Relaxed point defects in ZnSe (F-43m)

Each is one defect in a periodic cell, named by the atoms that it adds and removes. Nearby atoms may have rearranged, and its site needn't be the most stable one. Unless it was free, the lattice is the bulk crystal's, which may come from another functional.

One interstitial Zn atom (Se64Zn65, charge +2), relaxed in r2SCAN:
129
Lattice="-11.3321 0 11.3321 0 11.3321 11.3321 -11.3321 11.3321 0" pbc="T T T"
Zn -2.834 2.836 0.012
Zn -0.123 0.126 0.123
Zn -5.551 5.552 0.116
Zn -8.5 8.504 0.163
Zn -2.833 0.014 2.833
Zn -5.654 2.835 2.832
Zn -0.012 2.835 2.833
Zn -2.833 5.655 2.833
Zn -8.495 5.668 2.864
Zn -11.331 8.505 2.864
Zn -5.665 8.498 2.865
Zn -8.501 11.334 2.864
Se -4.254 4.253 4.255
Se -7.083 7.084 4.257
Se -9.913 9.915 4.258
Se -12.744 12.743 4.254
Zn -5.543 0.127 5.543
Zn -0.119 5.55 5.548
Zn -2.833 2.835 5.654
Zn -8.496 2.869 5.666
Zn -11.329 5.675 5.67
Zn -5.668 5.672 5.669
Zn -14.135 8.505 5.667
Zn -8.499 8.501 5.677
Zn -2.865 8.499 5.666
Zn -11.329 11.332 5.669
Zn -5.672 11.331 5.671
Zn -8.503 14.137 5.666
Se -7.083 4.258 7.084
Se -9.916 7.083 7.083
Se -4.256 7.084 7.084
Se -12.741 9.914 7.085
Se -7.082 9.916 7.083
Se -9.914 12.741 7.084
Se -15.573 12.757 7.105
Se -12.757 15.572 7.103
Zn -8.497 0.166 8.497
Zn -11.332 2.868 8.502
Zn -5.666 2.868 8.496
Zn -14.134 5.668 8.503
Zn -8.499 5.681 8.499
Zn -2.864 5.668 8.496
Zn -16.837 8.503 8.499
Zn -11.321 8.501 8.499
Zn -5.677 8.502 8.499
Zn -0.163 8.505 8.501
Zn -14.134 11.333 8.497
Zn -8.499 11.323 8.499
Zn -2.865 11.334 8.501
Zn -11.332 14.137 8.496
Zn -5.666 14.137 8.502
Zn -8.5 16.839 8.498
Se -9.914 4.258 9.914
Se -12.741 7.084 9.915
Se -7.082 7.083 9.916
Se -15.558 9.935 9.938
Se -9.915 9.915 9.915
Se -4.256 9.915 9.914
Se -12.749 12.75 9.919
Se -7.084 12.742 9.914
Se -18.394 12.774 9.937
Se -15.581 15.582 9.92
Se -9.935 15.559 9.936
Se -12.771 18.394 9.935
Zn -8.502 2.868 11.332
Zn -11.33 5.672 11.329
Zn -5.67 5.675 11.329
Zn -14.134 8.498 11.333
Zn -8.499 8.502 11.32
Zn -2.864 8.505 11.332
Zn -11.327 11.331 11.326
Zn -5.669 11.332 11.329
Zn -16.984 11.351 11.345
Zn -8.496 14.137 11.332
Zn -14.165 14.169 11.332
Zn -11.346 16.988 11.346
Se -12.743 4.253 12.744
Se -9.915 7.084 12.741
Se -12.748 9.921 12.748
Se -7.084 9.915 12.741
Se -9.92 12.75 12.749
Se -4.253 12.743 12.744
Se -18.41 15.582 12.749
Se -15.573 7.102 12.758
Se -18.391 9.936 12.773
Se -21.226 12.756 12.758
Se -15.576 12.755 12.754
Se -12.753 15.578 12.753
Se -7.102 15.572 12.757
Se -15.58 18.413 12.75
Se -9.934 18.394 12.772
Se -12.756 21.227 12.758
Zn -8.503 5.668 14.134
Zn -11.333 8.498 14.132
Zn -5.667 8.505 14.134
Zn -8.497 11.334 14.133
Zn -14.165 11.336 14.165
Zn -16.998 14.168 14.165
Zn -11.332 14.169 14.164
Zn -14.165 17.002 14.165
Se -12.757 7.102 15.573
Se -15.581 9.922 15.582
Se -9.938 9.936 15.557
Se -18.411 12.75 15.582
Se -12.753 12.755 15.576
Se -7.104 12.757 15.573
Se -21.228 15.573 15.574
Se -15.577 15.578 15.577
Se -9.92 15.583 15.581
Se -18.396 18.394 15.558
Se -12.75 18.413 15.581
Se -15.574 21.227 15.574
Zn -8.5 8.502 16.836
Zn -11.345 11.352 16.983
Zn -14.166 14.169 16.998
Zn -16.985 16.989 16.984
Se -12.772 9.937 18.392
Se -15.581 12.75 18.411
Se -9.936 12.774 18.394
Se -18.394 15.559 18.395
Se -12.749 15.582 18.41
Se -21.257 18.405 18.406
Se -15.559 18.394 18.396
Se -18.41 21.252 18.41
Zn -19.833 19.828 19.833
Se -12.757 12.757 21.226
Se -15.574 15.573 21.229
Se -18.404 18.403 21.259
Se -21.253 21.254 21.254
